Relaxed structures from a DFT study of B on Si's site next to interstitial H in SiC (P63mc); 4H polytype, on the Si site with 4 C at 1.89 to 1.90 Å

They can include metastable forms, forms that only their symmetry keeps from distorting, and reference structures, such as a clean host or a free molecule. Many lattices were held, and may come from another functional. Learned potentials proposed many of the starting structures, and made any amorphous part.

A supercell with the defect (1 B, 80 C, 1 H and 79 Si atoms), relaxed in r2SCAN:
161
Lattice="-6.1558 10.6622 0 7.6948 -2.6655 -10.0772 -12.3116 -5.3311 0" pbc="T T T"
Si -4.614 -7.987 -10.071
Si 1.531 -2.666 -10.071
Si 4.614 -2.663 -10.072
Si -9.228 0.001 -10.07
Si -0.003 -0.007 -10.071
Si 3.076 -0.002 -10.076
Si -7.693 2.67 -10.076
Si -4.617 2.665 -10.073
Si -1.538 2.663 -10.069
Si 1.543 2.662 -10.07
Si -3.081 5.332 -10.069
Si 0.004 5.335 -10.068
C -6.157 -5.33 -8.195
C -3.077 -5.196 -8.215
C -7.663 -2.669 -8.188
C -4.501 -2.731 -8.214
C -1.657 -2.733 -8.214
C 1.506 -2.668 -8.183
C 4.608 -2.662 -8.185
C -9.227 0.002 -8.185
C -6.14 -0.016 -8.188
C -3.079 0 -8.191
C -0.019 -0.026 -8.184
C 3.075 -0.003 -8.188
C -10.761 2.698 -8.185
C -7.702 2.688 -8.187
C -4.618 2.666 -8.186
C -1.537 2.665 -8.183
C 1.545 2.658 -8.184
C -6.158 5.331 -8.19
C -3.082 5.332 -8.183
C 0.005 5.341 -8.183
B -3.079 -3.553 -8.073
Si -4.597 -6.163 -7.57
Si -6.099 -3.561 -7.571
Si -0.059 -3.562 -7.567
Si -7.685 -0.892 -7.56
Si -4.585 -0.929 -7.569
Si -1.576 -0.934 -7.567
Si 1.53 -0.893 -7.555
Si 4.617 -0.885 -7.558
Si -9.233 1.787 -7.56
Si -6.156 1.777 -7.557
Si -3.08 1.774 -7.557
Si -0.004 1.763 -7.557
Si 3.094 1.774 -7.558
Si -4.622 4.443 -7.555
Si -1.539 4.447 -7.556
Si 1.542 4.442 -7.558
Si -7.716 4.493 -7.568
Si -3.095 7.11 -7.555
Si 0.004 7.126 -7.557
H -3.071 -3.545 -6.507
C -7.691 -6.215 -5.662
C -9.229 -3.555 -5.665
C -6.142 -3.55 -5.667
C -10.773 -0.889 -5.666
C -7.693 -0.889 -5.667
C -4.615 -0.9 -5.664
C -1.544 -0.901 -5.663
C 1.539 -0.888 -5.661
C -12.312 1.783 -5.665
C -9.235 1.779 -5.666
C -6.159 1.777 -5.663
C -3.082 1.773 -5.663
C -0.002 1.773 -5.664
C -4.623 4.444 -5.66
C -1.542 4.443 -5.664
C -10.763 4.456 -5.666
C -7.705 4.452 -5.664
C -6.17 7.112 -5.661
C -3.082 7.111 -5.661
C -3.077 -3.552 -5.416
Si -9.232 -5.33 -5.039
Si -6.149 -5.326 -5.041
Si -7.688 -2.666 -5.047
Si -4.64 -2.651 -4.981
Si -1.515 -2.651 -4.977
Si -9.232 0.001 -5.047
Si -6.155 -0.001 -5.044
Si -3.079 -0.006 -5.039
Si -0.002 -0.003 -5.042
Si -10.771 2.673 -5.047
Si -7.697 2.669 -5.043
Si -4.619 2.665 -5.039
Si -1.542 2.664 -5.044
Si 1.54 2.663 -5.048
Si -9.233 5.307 -4.981
Si -6.162 5.334 -5.038
Si -3.081 5.332 -5.039
Si 0 5.334 -5.047
Si -4.621 7.998 -5.039
Si -1.539 8 -5.04
C -9.233 -5.331 -3.15
C -10.773 -2.667 -3.162
C -7.691 -2.667 -3.157
C -12.313 0 -3.162
C -9.233 0 -3.162
C -6.156 -0.001 -3.151
C -13.85 2.667 -3.151
C -10.771 2.67 -3.157
C -7.696 2.666 -3.151
C -1.543 2.663 -3.157
C -3.079 5.331 -3.15
C -4.629 -2.658 -3.107
C -3.079 -0.003 -3.147
C 0 -0.001 -3.149
C -4.619 2.664 -3.149
C -12.309 5.333 -3.149
C -9.233 5.318 -3.107
C -6.157 5.331 -3.145
C -7.681 8.004 -3.103
C -4.617 7.997 -3.146
Si -10.772 -4.441 -2.525
Si -7.693 -4.442 -2.52
Si -12.315 -1.78 -2.538
Si -9.231 -1.779 -2.538
Si -6.164 -1.773 -2.502
Si -3.077 -1.774 -2.497
Si -13.849 0.888 -2.525
Si -10.773 0.891 -2.538
Si -7.695 0.888 -2.526
Si -4.619 0.887 -2.517
Si -1.539 0.887 -2.52
Si -9.233 3.545 -2.502
Si -15.387 3.554 -2.517
Si -12.31 3.554 -2.521
Si -6.157 3.552 -2.517
Si -3.079 3.553 -2.521
Si -10.775 6.218 -2.499
Si -7.69 6.218 -2.496
Si -4.616 6.219 -2.515
Si -6.145 8.891 -2.496
C -12.315 -1.78 -0.652
C -9.23 -1.779 -0.651
C -10.773 0.892 -0.652
C -10.77 -4.44 -0.628
C -6.161 -1.775 -0.613
C -13.847 0.888 -0.628
C -7.696 0.887 -0.628
C -4.621 0.886 -0.621
C -1.54 0.888 -0.624
C -9.233 3.548 -0.613
C -15.384 3.555 -0.62
C -12.309 3.555 -0.625
C -6.159 3.551 -0.62
C -3.079 3.553 -0.626
C -13.848 6.22 -0.625
C -10.772 6.219 -0.61
C -7.691 6.22 -0.607
C -4.613 6.219 -0.619
C -9.233 8.887 -0.608
C -6.147 8.892 -0.607
Si -10.772 -2.658 -0.032
Si -7.699 -2.665 -0.002
Si -15.383 -0.002 0
Si -12.305 -0.004 -0.032
Si -9.24 -0.004 -0.032
Si -13.845 2.664 0.001
Si -10.773 2.662 -0.002
Si -1.538 2.666 -0.008
